Relaxed structures from a DFT study of interstitial H near the interface of monoclinic HfO2(001) on amorphous SiO2

They can include metastable forms and reference structures, such as a clean host or a free molecule. Learned potentials proposed many of the starting structures, and made any amorphous part.

A periodic cell (HHf50O178Si39, charge -1), relaxed in r2SCAN:
268
Lattice="11.4649 0 0 0.1224 11.5557 0 0 0 26.6217" pbc="T T T"
O 2.888 8.645 0.038
O 10.519 1.802 0.125
O 0.564 4.069 0.077
O 7.947 8.82 0.107
O 3.421 11.426 0.081
O 1.21 6.725 0.211
O 6.08 4.234 0.337
O 0.584 9.296 0.507
O 7.425 0.247 0.621
O 9.649 5.268 0.567
Hf 5.61 11.431 0.635
O 2.816 2.231 0.716
O 5.465 7.06 0.718
Hf 3.558 6.783 0.906
Hf 9.996 9.005 0.963
Hf 7.714 4.503 1.239
Hf 0.816 2.228 1.25
Hf 9.096 0.791 1.385
Hf 4.668 3.185 1.406
Hf 2.42 10.167 1.469
Hf 0.14 5.575 1.587
Hf 6.811 8.018 1.679
O 1.141 0.291 1.795
O 8.272 2.688 1.795
O 3.597 4.939 1.797
O 5.836 9.753 1.88
O 10.628 7.348 2.001
O 5.459 1.459 2.394
O 10.113 10.689 2.391
O 7.739 6.182 2.463
O 3.286 8.371 2.537
O 0.918 3.779 2.573
O 8.612 8.673 2.725
O 10.812 1.759 2.764
O 6.305 4.042 2.846
O 1.641 6.29 2.85
O 3.837 10.987 2.773
O 8.139 0.569 3.29
O 3.581 2.904 3.316
O 10.333 5.122 3.252
O 1.256 9.751 3.264
O 5.874 7.592 3.492
Hf 0.331 11.553 3.647
Hf 7.13 2.3 3.679
Hf 2.614 4.652 3.718
Hf 9.493 6.972 3.703
Hf 4.813 9.365 3.721
Hf 3.97 1.067 4.029
Hf 1.768 7.966 4.098
Hf 8.659 10.309 4.085
Hf 10.857 3.353 4.158
Hf 6.316 5.704 4.17
O 1.927 0.816 4.407
O 8.846 3.05 4.509
O 4.322 5.424 4.494
O 6.644 10.038 4.454
O 11.22 7.58 4.562
O 10.535 10.548 5.05
O 5.864 1.318 5.051
O 1.303 3.641 5.126
O 8.218 5.932 5.123
O 3.638 8.258 5.152
O 4.361 10.732 5.345
O 11.14 1.471 5.357
O 6.589 3.789 5.401
O 2.059 6.081 5.433
O 8.94 8.389 5.38
O 3.594 2.028 5.94
O 1.358 8.983 5.922
O 8.274 11.303 5.933
O 10.492 4.384 5.981
O 5.958 6.605 6.066
Hf 1.587 1.744 6.286
Hf 8.474 4.06 6.343
Hf 10.848 8.626 6.334
Hf 6.273 10.967 6.285
Hf 3.926 6.367 6.376
Hf 9.899 0.418 6.705
Hf 5.315 2.752 6.718
Hf 3.103 9.658 6.733
Hf 0.772 5.065 6.787
Hf 7.702 7.352 6.787
O 2.126 11.445 7.042
O 8.961 2.237 7.136
O 4.358 4.538 7.146
O 6.715 9.131 7.108
O 11.31 6.86 7.238
O 6.213 1.053 7.669
O 1.654 3.359 7.73
O 10.879 10.283 7.65
O 8.575 5.659 7.781
O 4.004 7.968 7.771
O 4.778 10.53 7.934
O 0.098 1.297 7.962
O 7.016 3.635 8.007
O 9.35 8.2 8.044
O 2.444 5.928 8.056
O 8.826 0.086 8.532
O 2.005 9.302 8.513
O 4.289 2.442 8.564
O 11.155 4.713 8.641
O 6.666 7.04 8.699
Hf 7.911 1.878 8.904
Hf 5.668 8.815 8.938
Hf 1.088 11.117 8.875
Hf 3.322 4.215 8.979
Hf 10.233 6.52 9.069
Hf 4.71 0.601 9.285
Hf 0.166 2.897 9.376
Hf 7.104 5.21 9.435
Hf 9.384 9.838 9.355
Hf 2.496 7.562 9.45
O 2.709 0.256 9.672
O 7.396 9.538 9.734
O 9.638 2.445 9.876
O 5.097 4.901 9.869
O 0.531 7.112 9.925
O 11.262 10.126 10.211
O 6.596 0.837 10.262
O 2.028 3.173 10.317
O 8.963 5.387 10.418
O 4.429 7.736 10.4
O 7.332 3.296 10.544
O 5.139 10.233 10.517
O 0.462 0.992 10.554
O 2.829 5.601 10.649
O 9.691 7.918 10.743
O 4.323 1.612 11.087
O 2.112 8.849 11.116
O 8.973 10.954 11.149
O 11.258 3.87 11.273
Hf 2.319 1.208 11.531
O 6.716 6.119 11.54
Hf 9.218 3.63 11.593
Hf 4.712 5.925 11.634
Hf 7.065 10.456 11.606
Hf 0.12 8.254 11.713
Hf 6.136 2.193 11.799
Hf 10.758 11.532 11.836
Hf 3.856 9.468 11.902
Hf 1.563 4.587 12.038
Hf 8.422 7.027 12.376
O 7.535 8.757 12.385
O 3.033 11.146 12.367
O 5.011 3.849 12.501
O 1.468 6.886 12.582
O 11.016 9.836 12.724
O 9.647 1.652 12.803
O 7.214 0.665 12.888
O 2.543 2.885 12.858
O 4.011 7.724 13.02
O 7.614 3.071 13.058
O 9.364 4.93 13.104
O 5.466 10.499 13.095
O 0.705 0.666 13.153
O 10.493 7.069 13.182
O 3.295 5.399 13.286
O 4.783 1.587 13.625
Si 8.257 1.702 13.65
Si 4.001 3.091 13.553
Si 2.72 6.891 13.601
O 0.493 4.784 13.672
Si 10.6 5.582 13.945
Si 5.04 0.037 14.25
O 1.609 9.832 14.279
O 8.093 6.924 14.368
Si 0.847 11.302 14.471
O 3.879 3.507 15.067
O 2.3 7.409 15.083
O 3.941 11.018 15.1
O 10.801 11.049 15.06
O 8.215 1.671 15.276
O 6.15 0.236 15.399
O 10.416 5.383 15.548
Si 1.606 8.804 15.546
O 8.955 9.14 15.527
O 1.541 0.425 15.721
Si 8.249 7.678 15.764
O 11.516 8.654 15.948
Si 10.347 9.794 15.994
Si 6.902 1.382 16.235
Si 2.913 11.126 16.324
O 6.011 2.74 16.42
O 6.794 7.847 16.427
Si 4.619 3.587 16.486
O 2.433 9.606 16.705
O 4.803 5.166 16.76
O 9.083 6.945 16.983
Si 10.288 5.875 17.079
O 3.561 2.982 17.537
O 10.217 10.343 17.492
O 3.439 0.329 17.583
O 0.207 6.569 17.556
O 7.218 0.793 17.707
O 4.602 7.718 17.665
Si 6.115 8.322 17.796
Si 4.246 6.151 17.927
O 6.351 9.91 17.865
O 2.669 5.989 18.129
O 10.038 4.72 18.234
Si 3.11 1.701 18.395
O 1.531 1.72 18.708
Si 7.048 11.093 18.723
Si 1.248 6.373 18.77
Si 10.078 10.594 19.067
O 5.039 5.655 19.244
O 6.682 7.711 19.201
O 10.768 0.379 19.439
O 8.484 10.707 19.387
O 1.371 7.728 19.621
O 4.011 1.746 19.718
Si 10.746 4.399 19.694
O 0.701 5.181 19.714
Si 0.406 1.478 19.855
O 10.768 9.378 19.89
O 5.955 11.385 19.871
O 11.032 2.844 19.98
Si 6.189 6.433 20.067
O 7.447 5.474 20.326
O 1.824 10.145 20.442
Si 0.747 8.924 20.486
Si 4.841 0.786 20.713
O 9.853 4.896 20.95
O 1.199 1.015 21.21
O 5.501 6.8 21.495
O 5.873 1.683 21.556
Si 8.377 5.015 21.57
Si 2.204 11.242 21.594
O 3.81 11.538 21.552
O 5.298 4.167 21.966
O 0.555 8.48 22.033
O 7.82 3.57 22.11
Si 6.323 2.981 22.392
Si 5.067 5.658 22.568
O 8.319 6.167 22.73
O 1.708 10.6 23.014
O 3.568 5.779 23.082
Si 0.732 9.328 23.405
O 6.207 2.492 23.934
O 6.019 5.778 23.868
O 10.749 9.803 23.919
Si 7.401 6.562 24.031
O 10.058 0.69 24.34
O 1.676 4.748 24.327
O 7.099 8.121 24.28
O 11.322 2.869 24.454
Si 3.229 5.087 24.526
O 8.246 10.37 24.476
O 3.839 1.153 24.56
O 1.306 8.384 24.582
O 4.146 3.772 24.791
O 10.678 5.373 24.782
Si 9.77 10.743 24.784
Si 4.904 2.343 24.88
Si 0.365 4.272 25.077
Si 11.123 1.484 25.235
H 2.183 2.52 25.207
Si 7.255 9.384 25.304
O 8.141 5.977 25.353
O 1.039 0.699 25.684
O 3.506 6.091 25.712
O 5.923 10.165 25.725
Si 2.677 1.241 25.804
Si 9.698 6.149 25.797
O 10.154 7.665 26.003
Si 1.377 8.209 26.185
O 5.293 1.89 26.412
O 9.943 10.727 26.401

A periodic cell (HHf50O178Si39, charge -1), relaxed in r2SCAN:
268
Lattice="11.4649 0 0 0.1224 11.5557 0 0 0 26.6217" pbc="T T T"
O 10.476 1.837 0.095
O 0.482 4.08 0.06
O 1.21 6.711 0.149
O 2.877 8.606 0.149
O 7.917 8.844 0.106
O 3.434 11.318 0.093
O 6.102 4.163 0.314
O 2.763 2.304 0.521
O 9.601 5.302 0.543
Hf 3.582 6.589 0.527
O 0.572 9.304 0.528
O 7.432 0.255 0.625
O 5.515 6.955 0.663
Hf 5.651 11.41 0.678
Hf 9.966 9.016 0.968
Hf 0.761 2.237 1.225
Hf 7.717 4.503 1.244
Hf 9.101 0.798 1.397
Hf 4.674 3.209 1.403
Hf 0.128 5.588 1.58
Hf 2.398 10.076 1.585
Hf 6.774 7.974 1.658
O 1.178 0.322 1.791
O 8.285 2.696 1.804
O 3.723 4.979 1.905
O 5.807 9.72 1.872
O 10.617 7.357 1.989
O 5.457 1.472 2.368
O 10.102 10.699 2.391
O 0.907 3.776 2.543
O 7.728 6.173 2.471
O 10.791 1.762 2.74
O 3.235 8.421 2.654
O 8.593 8.671 2.714
O 6.295 4.03 2.844
O 3.849 10.996 2.78
O 1.587 6.265 2.872
O 3.496 2.849 3.233
O 10.306 5.119 3.226
O 8.124 0.566 3.286
O 1.188 9.748 3.28
O 5.851 7.575 3.484
Hf 0.195 0.013 3.65
Hf 7.133 2.303 3.689
Hf 2.635 4.664 3.687
Hf 9.478 6.975 3.698
Hf 4.798 9.344 3.742
Hf 3.959 1.066 4.029
Hf 1.771 7.941 4.126
Hf 8.648 10.304 4.087
Hf 10.857 3.37 4.151
Hf 6.296 5.7 4.176
O 1.921 0.788 4.424
O 8.848 3.045 4.511
O 6.641 10.034 4.456
O 4.324 5.359 4.561
O 11.201 7.574 4.564
O 5.851 1.319 5.04
O 10.525 10.559 5.049
O 1.296 3.647 5.114
O 8.206 5.933 5.12
O 3.651 8.24 5.204
O 11.134 1.478 5.344
O 6.595 3.78 5.405
O 2.06 6.094 5.439
O 8.928 8.394 5.378
O 4.354 10.726 5.354
O 3.585 2.059 5.917
O 1.353 8.988 5.926
O 8.265 11.31 5.929
O 10.487 4.399 5.964
O 5.954 6.61 6.069
Hf 1.58 1.747 6.282
Hf 8.473 4.061 6.346
Hf 10.843 8.624 6.333
Hf 6.267 10.962 6.287
Hf 3.923 6.36 6.401
Hf 9.893 0.419 6.702
Hf 5.309 2.752 6.722
Hf 0.771 5.065 6.782
Hf 7.697 7.351 6.789
Hf 3.1 9.653 6.751
O 8.963 2.241 7.138
O 6.711 9.13 7.114
O 2.132 11.452 7.051
O 4.378 4.54 7.182
O 11.31 6.862 7.241
O 10.873 10.284 7.647
O 6.205 1.052 7.664
O 1.65 3.36 7.724
O 8.572 5.658 7.781
O 3.999 7.962 7.803
O 4.776 10.523 7.941
O 0.092 1.299 7.955
O 7.015 3.631 8.011
O 9.348 8.198 8.043
O 2.441 5.92 8.063
O 8.819 0.084 8.526
O 1.994 9.298 8.52
O 4.271 2.428 8.556
O 11.145 4.709 8.631
O 6.661 7.035 8.703
Hf 7.908 1.876 8.906
Hf 5.666 8.809 8.949
Hf 1.082 11.118 8.874
Hf 3.32 4.209 8.989
Hf 10.231 6.518 9.069
Hf 4.704 0.596 9.287
Hf 0.159 2.897 9.373
Hf 7.099 5.206 9.442
Hf 9.381 9.837 9.354
Hf 2.496 7.558 9.463
O 2.705 0.244 9.677
O 7.396 9.532 9.738
O 9.634 2.44 9.879
O 5.095 4.887 9.887
O 0.529 7.102 9.931
O 11.258 10.123 10.21
O 6.591 0.834 10.26
O 2.019 3.169 10.315
O 8.96 5.384 10.421
O 4.43 7.73 10.418
O 7.33 3.291 10.549
O 5.137 10.227 10.524
O 0.457 0.988 10.55
O 2.829 5.596 10.658
O 9.689 7.914 10.742
O 4.317 1.615 11.082
O 2.111 8.842 11.124
O 8.969 10.956 11.145
O 11.252 3.872 11.271
Hf 2.314 1.198 11.528
O 6.714 6.113 11.55
Hf 9.214 3.626 11.598
Hf 4.71 5.917 11.65
Hf 7.064 10.45 11.608
Hf 0.118 8.247 11.717
Hf 6.132 2.188 11.801
Hf 10.753 11.528 11.835
Hf 3.856 9.459 11.912
Hf 1.557 4.582 12.042
Hf 8.424 7.022 12.378
O 7.538 8.753 12.386
O 3.036 11.141 12.37
O 5.006 3.84 12.516
O 1.467 6.878 12.588
O 11.007 9.831 12.723
O 9.643 1.647 12.807
O 2.534 2.876 12.849
O 7.211 0.659 12.889
O 4.008 7.716 13.032
O 0.702 0.658 13.148
O 7.609 3.065 13.061
O 9.362 4.922 13.114
O 5.468 10.485 13.1
O 10.496 7.06 13.179
O 3.29 5.39 13.299
O 4.776 1.569 13.614
Si 3.989 3.07 13.551
Si 2.716 6.883 13.612
Si 8.252 1.697 13.653
O 0.488 4.773 13.676
Si 10.598 5.576 13.953
Si 5.035 0.025 14.25
O 1.601 9.825 14.279
O 8.112 6.929 14.371
Si 0.842 11.297 14.47
O 3.841 3.451 15.071
O 2.291 7.405 15.092
O 3.936 10.998 15.096
O 10.797 11.049 15.062
O 8.207 1.664 15.279
O 6.138 0.236 15.401
O 8.943 9.152 15.548
O 10.424 5.389 15.559
Si 1.597 8.801 15.551
O 1.542 0.424 15.714
Si 8.255 7.678 15.771
O 11.506 8.652 15.948
Si 10.342 9.799 16.003
Si 6.89 1.382 16.238
Si 2.91 11.123 16.32
O 6.004 2.746 16.413
O 6.791 7.814 16.422
Si 4.603 3.583 16.475
O 4.753 5.176 16.69
O 2.421 9.608 16.709
O 9.097 6.957 16.989
Si 10.3 5.885 17.09
O 10.235 10.352 17.502
O 3.446 0.335 17.568
O 3.57 2.993 17.557
O 0.221 6.578 17.566
O 7.2 0.787 17.709
O 4.602 7.709 17.665
Si 6.123 8.295 17.796
Si 4.244 6.138 17.899
O 6.386 9.88 17.854
O 10.043 4.737 18.249
O 2.673 5.987 18.156
Si 3.121 1.699 18.396
O 1.543 1.716 18.708
Si 7.052 11.075 18.717
Si 1.254 6.389 18.79
Si 10.089 10.608 19.077
O 5.085 5.587 19.161
O 6.687 7.673 19.196
O 8.493 10.716 19.389
O 10.773 0.396 19.451
O 1.384 7.754 19.626
O 4.025 1.726 19.716
Si 10.743 4.416 19.714
O 0.688 5.216 19.746
Si 0.418 1.493 19.858
O 10.786 9.401 19.909
O 5.938 11.333 19.856
O 11.052 2.861 19.979
Si 6.178 6.383 20.042
O 7.437 5.434 20.338
Si 0.768 8.947 20.499
O 1.848 10.168 20.46
Si 4.866 0.77 20.705
O 9.84 4.877 20.974
O 1.214 1.04 21.216
O 5.421 6.747 21.429
O 5.947 1.651 21.504
O 3.709 0.009 21.586
Si 8.363 5.008 21.594
Si 2.222 11.272 21.607
O 5.297 4.119 21.903
O 0.584 8.507 22.05
O 7.813 3.573 22.183
Si 6.31 2.956 22.377
Si 4.991 5.601 22.512
O 8.312 6.197 22.716
O 3.489 5.618 22.988
O 1.717 10.646 23.034
Si 0.749 9.363 23.415
O 5.994 5.78 23.778
O 6.082 2.419 23.898
O 10.758 9.831 23.918
Si 7.35 6.589 23.989
O 10.116 0.711 24.329
O 7.072 8.155 24.254
O 11.298 2.979 24.406
O 1.675 4.823 24.39
O 8.265 10.397 24.487
O 3.51 1.452 24.588
Si 3.231 5.246 24.616
O 1.328 8.463 24.616
O 4.202 3.919 24.812
O 10.634 5.458 24.758
Si 9.79 10.77 24.791
Si 4.806 2.448 24.884
Si 0.327 4.381 25.068
Si 11.096 1.615 25.203
O 3.71 6.68 25.2
O 8.086 6.019 25.327
Si 7.248 9.405 25.29
O 1.118 1.051 25.684
O 5.926 10.211 25.708
Si 9.636 6.199 25.783
Si 2.756 1.097 25.983
O 10.115 7.706 26.002
Si 1.38 8.231 26.208
O 5.187 1.836 26.366
H 2.967 4.96 26.359
O 9.962 10.759 26.408

A periodic cell (HHf50O178Si39, charge +1), relaxed in r2SCAN:
268
Lattice="11.4649 0 0 0.1224 11.5557 0 0 0 26.6217" pbc="T T T"
O 0.538 4.047 0.026
O 10.365 1.859 0.063
O 2.878 8.643 0.089
O 7.918 8.83 0.106
O 3.395 11.4 0.118
O 1.179 6.721 0.211
O 2.707 2.385 0.348
O 9.652 5.237 0.524
O 0.569 9.297 0.489
O 7.367 0.279 0.577
Hf 5.599 11.361 0.595
O 5.468 6.874 0.795
Hf 3.527 6.756 0.954
Hf 9.981 8.996 0.966
Hf 7.756 4.508 1.111
Hf 0.634 2.163 1.199
Hf 9.049 0.755 1.363
Hf 4.684 3.108 1.546
Hf 2.382 10.092 1.544
Hf 0.135 5.558 1.578
O 8.263 2.734 1.737
O 3.568 4.83 1.692
Hf 6.799 7.975 1.659
O 1.186 0.331 1.795
O 5.789 9.695 1.83
O 10.619 7.327 1.982
O 5.43 1.392 2.422
O 7.742 6.098 2.404
O 10.081 10.673 2.38
O 0.882 3.722 2.517
O 3.267 8.324 2.554
O 10.735 1.719 2.712
O 6.226 4.011 2.662
O 8.585 8.632 2.705
O 1.675 6.239 2.811
O 3.819 10.931 2.788
O 3.471 2.788 3.194
O 10.339 5.108 3.229
O 1.213 9.721 3.248
O 8.102 0.562 3.254
O 5.898 7.571 3.481
Hf 7.121 2.286 3.67
Hf 2.568 4.597 3.707
Hf 9.489 6.953 3.704
Hf 4.819 9.329 3.739
Hf 0.307 11.544 3.66
Hf 3.951 0.989 4.072
Hf 10.838 3.337 4.149
Hf 6.298 5.675 4.149
Hf 1.756 7.923 4.126
Hf 8.644 10.285 4.085
O 1.911 0.746 4.421
O 4.301 5.354 4.424
O 6.631 10.031 4.424
O 8.829 3.033 4.465
O 11.215 7.542 4.55
O 5.862 1.312 5.038
O 10.529 10.537 5.03
O 1.292 3.62 5.088
O 8.203 5.916 5.08
O 3.637 8.237 5.143
O 11.129 1.458 5.32
O 6.572 3.776 5.31
O 4.364 10.716 5.342
O 2.054 6.058 5.398
O 8.936 8.378 5.354
O 3.575 2.037 5.892
O 10.478 4.36 5.948
O 1.351 8.96 5.905
O 8.267 11.281 5.906
O 5.941 6.569 6.013
Hf 1.568 1.718 6.297
Hf 8.459 4.046 6.33
Hf 10.834 8.608 6.343
Hf 6.272 10.946 6.301
Hf 3.913 6.341 6.372
Hf 9.887 0.402 6.713
Hf 5.307 2.737 6.713
Hf 0.756 5.05 6.795
Hf 7.686 7.332 6.778
Hf 3.093 9.636 6.752
O 2.133 11.433 7.039
O 8.944 2.222 7.102
O 4.357 4.521 7.118
O 6.701 9.107 7.078
O 11.308 6.845 7.222
O 6.198 1.03 7.649
O 10.872 10.261 7.635
O 1.641 3.336 7.702
O 8.564 5.636 7.741
O 3.995 7.934 7.751
O 0.085 1.275 7.94
O 4.772 10.502 7.928
O 6.995 3.616 7.96
O 2.435 5.9 8.032
O 9.338 8.18 8.02
O 8.815 0.071 8.512
O 4.271 2.421 8.525
O 1.998 9.285 8.502
O 11.148 4.698 8.613
O 6.657 7.021 8.66
Hf 7.901 1.865 8.9
Hf 5.661 8.797 8.946
Hf 1.081 11.104 8.886
Hf 3.317 4.2 8.98
Hf 10.222 6.508 9.074
Hf 4.694 0.588 9.29
Hf 0.154 2.885 9.379
Hf 7.092 5.197 9.432
Hf 9.376 9.817 9.366
Hf 2.49 7.541 9.464
O 2.697 0.249 9.662
O 7.384 9.528 9.717
O 9.627 2.438 9.848
O 5.087 4.882 9.855
O 0.523 7.085 9.919
O 6.588 0.835 10.248
O 11.26 10.117 10.203
O 2.023 3.171 10.3
O 8.963 5.363 10.374
O 4.433 7.728 10.38
O 0.453 0.985 10.547
O 7.322 3.288 10.521
O 5.132 10.229 10.512
O 2.829 5.6 10.643
O 9.682 7.913 10.722
O 4.313 1.618 11.066
O 2.114 8.824 11.106
O 8.973 10.943 11.137
O 11.25 3.858 11.255
Hf 2.308 1.211 11.54
O 6.716 6.108 11.511
Hf 9.21 3.622 11.588
Hf 4.708 5.909 11.644
Hf 7.056 10.463 11.606
Hf 0.112 8.236 11.718
Hf 6.125 2.192 11.8
Hf 3.858 9.461 11.906
Hf 10.759 11.523 11.851
Hf 1.553 4.586 12.049
O 3.026 11.138 12.338
Hf 8.399 7.032 12.407
O 7.511 8.759 12.37
O 5.009 3.857 12.502
O 1.463 6.874 12.591
O 11.018 9.819 12.716
O 9.644 1.651 12.784
O 7.215 0.665 12.874
O 2.547 2.89 12.855
O 7.614 3.067 13.038
O 4.019 7.693 12.991
O 0.719 0.672 13.148
O 9.34 4.942 13.084
O 5.455 10.512 13.094
O 10.475 7.068 13.173
O 3.282 5.385 13.292
O 4.791 1.6 13.61
Si 8.259 1.701 13.646
Si 4 3.105 13.57
Si 2.722 6.886 13.607
O 0.46 4.77 13.657
Si 10.576 5.58 13.945
Si 5.051 0.053 14.259
O 1.635 9.862 14.28
O 8.062 6.951 14.381
Si 0.876 11.331 14.49
O 10.823 11.068 15.047
O 3.881 3.503 15.09
O 2.327 7.437 15.078
O 3.947 11.064 15.114
O 8.229 1.677 15.267
O 6.172 0.248 15.393
O 10.395 5.394 15.542
O 8.995 9.149 15.503
Si 1.638 8.835 15.552
O 1.559 0.455 15.743
Si 8.248 7.716 15.778
O 11.549 8.678 15.949
Si 10.374 9.812 15.99
Si 6.918 1.396 16.241
O 6.036 2.761 16.402
O 6.808 7.966 16.444
Si 2.935 11.164 16.358
Si 4.641 3.599 16.506
O 2.461 9.635 16.712
O 4.817 5.183 16.77
O 9.065 6.95 16.983
Si 10.274 5.883 17.08
O 10.232 10.362 17.485
O 3.47 0.352 17.622
O 3.622 2.992 17.59
O 0.193 6.581 17.55
O 7.219 0.816 17.716
O 4.608 7.74 17.665
Si 6.103 8.379 17.822
Si 4.243 6.175 17.926
O 6.285 9.97 17.966
O 2.663 6.014 18.108
O 10.034 4.722 18.23
Si 3.167 1.719 18.462
O 1.588 1.739 18.77
Si 1.242 6.388 18.759
Si 7.056 11.146 18.773
Si 10.096 10.614 19.061
O 6.687 7.732 19.207
O 5.014 5.691 19.265
O 10.805 0.386 19.437
O 8.506 10.732 19.386
O 1.368 7.738 19.623
Si 10.754 4.4 19.683
O 0.701 5.194 19.706
O 4.065 1.772 19.795
Si 0.431 1.486 19.88
O 10.766 9.388 19.889
O 11.048 2.85 19.988
O 6.054 11.505 19.985
Si 6.186 6.457 20.061
O 7.434 5.486 20.323
Si 0.739 8.929 20.489
O 1.814 10.147 20.491
Si 4.853 0.808 20.828
O 9.853 4.895 20.942
O 1.19 1.018 21.257
Si 8.371 4.99 21.538
O 5.52 6.824 21.511
Si 2.2 11.249 21.637
O 3.808 11.501 21.575
O 5.785 1.658 21.845
O 5.295 4.187 22.025
O 0.525 8.467 22.039
O 7.811 3.542 22.062
Si 6.324 3.019 22.485
Si 5.057 5.692 22.562
O 8.301 6.106 22.749
O 3.551 5.807 23.081
O 1.683 10.591 23.056
Si 0.725 9.307 23.403
O 5.97 5.815 23.909
Si 7.389 6.543 24.02
O 10.754 9.768 23.982
O 6.388 2.808 24.114
O 10.073 0.676 24.3
O 7.146 8.11 24.269
O 3.333 1.327 24.365
O 11.227 2.958 24.385
O 1.721 4.665 24.38
Si 3.226 5.195 24.545
O 8.243 10.393 24.489
O 1.318 8.361 24.583
O 10.695 5.469 24.746
Si 9.774 10.741 24.788
O 4.112 3.892 25.004
Si 0.325 4.327 25.035
Si 11.025 1.593 25.179
Si 7.259 9.377 25.279
Si 5.462 3.09 25.379
O 8.111 5.945 25.374
Si 2.713 1.004 25.716
O 3.443 6.262 25.687
O 5.9 10.13 25.687
O 1.007 1.036 25.769
Si 9.68 6.173 25.775
O 10.102 7.685 26.002
Si 1.383 8.202 26.179
O 5.151 1.864 26.434
H 2.65 3.193 26.424
O 9.923 10.761 26.418
O 6.182 4.023 26.581
